Relaxed surfaces of Ba2Ca13Pt6In3 (C2/m)

Miller indices refer to the conventional cell with roughly a = 26.5 Å, b = 11.3 Å, c = 9.3 Å, beta = 94.1°. A slab's termination, or an adsorbate's site, needn't be the most stable one. Unless it was free, the lattice is the bulk crystal's, which may come from another functional.

A (100) slab with Ba6Ca7In3Pt6 beyond the crystal's formula (Ba12Ca46In12Pt24), relaxed in r2SCAN:
94
Lattice="9.2774 0 0 0 11.2644 0 0 0 41.4472" pbc="T T F"
Ba 1.19 0 7.736
Ba 6.024 2.185 8.144
Ba 6.024 9.079 8.144
Pt 3.949 0 8.765
Ba 2.161 5.632 8.837
In 9.261 2.802 9.722
In 9.261 8.463 9.722
Pt 4.817 4.266 9.937
Pt 4.817 6.999 9.937
Ca 7.479 5.632 10.073
Ca 3.136 1.99 10.768
Ca 3.136 9.275 10.768
Pt 5.61 0 10.867
Ca 8.525 0 11.371
Ca 6.426 2.771 11.869
Ca 6.426 8.493 11.869
Ca 4.364 5.632 12.478
Ca 0.407 3.717 12.893
Ca 0.407 7.548 12.893
Pt 7.294 5.632 13.011
Ca 5.428 0 13.751
Pt 8.166 1.407 14.065
In 3.5 2.812 14.081
In 3.5 8.452 14.081
Pt 8.166 9.857 14.065
Ca 1.592 0 14.358
Ca 6.619 3.677 15.22
Pt 8.988 5.632 15.183
Ca 6.619 7.587 15.22
Ca 2.564 5.632 15.762
Ca 0.57 2.798 16.26
Ca 0.57 8.466 16.26
Ca 7.796 0 16.713
Ca 3.824 1.873 17.229
Ca 3.824 9.392 17.229
Pt 1.442 0 17.337
Ca 8.875 5.632 18.148
In 7.062 2.739 18.441
Pt 2.195 4.203 18.44
Pt 2.195 7.061 18.44
In 7.062 8.526 18.441
Ba 5.068 5.632 18.645
Pt 3.188 0 19.506
Ca 0.735 1.903 19.636
Ca 0.735 9.361 19.636
Ca 6.29 0 20.229
Ba 4.077 2.816 20.724
Ba 4.077 8.448 20.724
Ca 1.864 5.632 21.218
Ca 7.419 3.729 21.812
Ca 7.419 7.535 21.812
Pt 4.966 5.632 21.942
Ba 3.086 0 22.803
Pt 5.959 1.429 23.007
In 1.092 2.894 23.006
In 1.092 8.371 23.006
Pt 5.959 9.835 23.007
Ca 8.557 0 23.299
Pt 6.713 5.632 24.111
Ca 4.33 3.759 24.218
Ca 4.33 7.505 24.218
Ca 0.358 5.632 24.734
Ca 7.584 2.834 25.187
Ca 7.584 8.43 25.187
Ca 5.591 0 25.685
Ca 1.535 1.955 26.227
Ca 1.535 9.309 26.227
Pt 8.444 0 26.264
Ca 6.562 5.632 27.089
In 4.654 2.82 27.366
Pt 9.265 4.225 27.382
Pt 9.265 7.039 27.382
In 4.654 8.444 27.366
Ca 2.726 5.632 27.696
Pt 0.86 0 28.437
Ca 7.747 1.916 28.554
Ca 7.747 9.349 28.554
Ca 3.79 0 28.97
Ca 1.728 2.861 29.578
Ca 1.728 8.403 29.578
Ca 8.906 5.632 30.077
Pt 2.544 5.632 30.58
Ca 5.018 3.642 30.679
Ca 5.018 7.622 30.679
Ca 0.676 0 31.374
Pt 3.337 1.366 31.511
Pt 3.337 9.898 31.511
In 8.17 2.83 31.725
In 8.17 8.434 31.725
Ba 5.993 0 32.61
Pt 4.205 5.632 32.682
Ba 2.13 3.447 33.303
Ba 2.13 7.818 33.303
Ba 6.964 5.632 33.711

A (100) slab with Ba10Ca12In4Pt8 beyond the crystal's formula (Ba14Ca38In10Pt20), relaxed in r2SCAN:
82
Lattice="9.2774 0 0 0 11.2644 0 0 0 38.0095" pbc="T T F"
Ba 8.84 2.555 7.569
Ba 8.84 8.71 7.569
Ba 6.524 5.632 8.199
Pt 0.302 5.632 8.886
Ba 3.791 0 9.007
Ca 2.714 3.856 8.984
Ca 2.714 7.409 8.984
Pt 1.06 1.386 9.96
In 5.899 2.779 10.015
In 5.899 8.486 10.015
Pt 1.06 9.879 9.96
Ca 7.669 0 10.261
Pt 2.086 5.632 11.132
Ca 8.914 3.704 11.174
Ca 8.914 7.56 11.174
Ca 5.132 5.632 11.881
Ba 3.038 2.615 12.227
Ba 3.038 8.649 12.227
Ca 0.82 0 12.914
Ca 6.296 1.893 13.465
Ca 6.296 9.371 13.465
Pt 3.812 0 13.698
Ba 1.992 5.632 14.311
In 9.251 2.749 14.606
Pt 4.841 4.199 14.632
Pt 4.841 7.065 14.632
In 9.251 8.516 14.606
Ca 7.44 5.632 14.932
Pt 5.604 0 15.78
Ca 3.185 1.897 15.835
Ca 3.185 9.367 15.835
Ca 8.511 0 16.345
Ca 6.457 2.803 16.811
Ca 6.457 8.461 16.811
Ca 4.438 5.632 17.325
Ca 0.406 3.696 17.842
Ca 0.406 7.568 17.842
Pt 7.313 5.632 17.908
Ca 5.439 0 18.706
Pt 8.154 1.407 19.005
In 3.515 2.833 19.005
In 3.515 8.432 19.005
Pt 8.154 9.858 19.005
Ca 1.592 0 19.304
Pt 8.995 5.632 20.101
Ca 6.625 3.696 20.167
Ca 6.625 7.568 20.167
Ca 2.593 5.632 20.684
Ca 0.573 2.803 21.199
Ca 0.573 8.461 21.199
Ca 7.798 0 21.664
Pt 1.427 0 22.229
Ca 3.846 1.897 22.175
Ca 3.846 9.367 22.175
Ca 8.868 5.632 23.078
In 7.058 2.749 23.403
Pt 2.189 4.199 23.378
Pt 2.189 7.065 23.378
In 7.058 8.516 23.403
Ba 5.039 5.632 23.699
Pt 3.219 0 24.312
Ca 0.735 1.893 24.544
Ca 0.735 9.371 24.544
Ca 6.211 0 25.095
Ba 3.993 2.615 25.782
Ba 3.993 8.649 25.782
Ca 1.899 5.632 26.128
Ca 7.394 3.704 26.836
Ca 7.394 7.56 26.836
Pt 4.944 5.632 26.877
Ca 8.639 0 27.748
Pt 5.971 1.386 28.049
In 1.132 2.779 27.994
In 1.132 8.486 27.994
Pt 5.971 9.879 28.049
Ba 3.24 0 29.003
Ca 4.317 3.856 29.025
Ca 4.317 7.409 29.025
Pt 6.728 5.632 29.124
Ba 0.506 5.632 29.81
Ba 7.468 2.555 30.441
Ba 7.468 8.71 30.441
